Relaxed crystal structures

ZrGeTe (P4/nmm), relaxed in LDA:
{"group": "P4/nmm", "origin": 1, "cell": {"a": 3.822, "c": 8.462}, "sites": [["Ge", "2a", 0, 0, 0], ["Zr", "2c", 0, 0.5, 0.2485], ["Te", "2c", 0, 0.5, 0.6199]]}
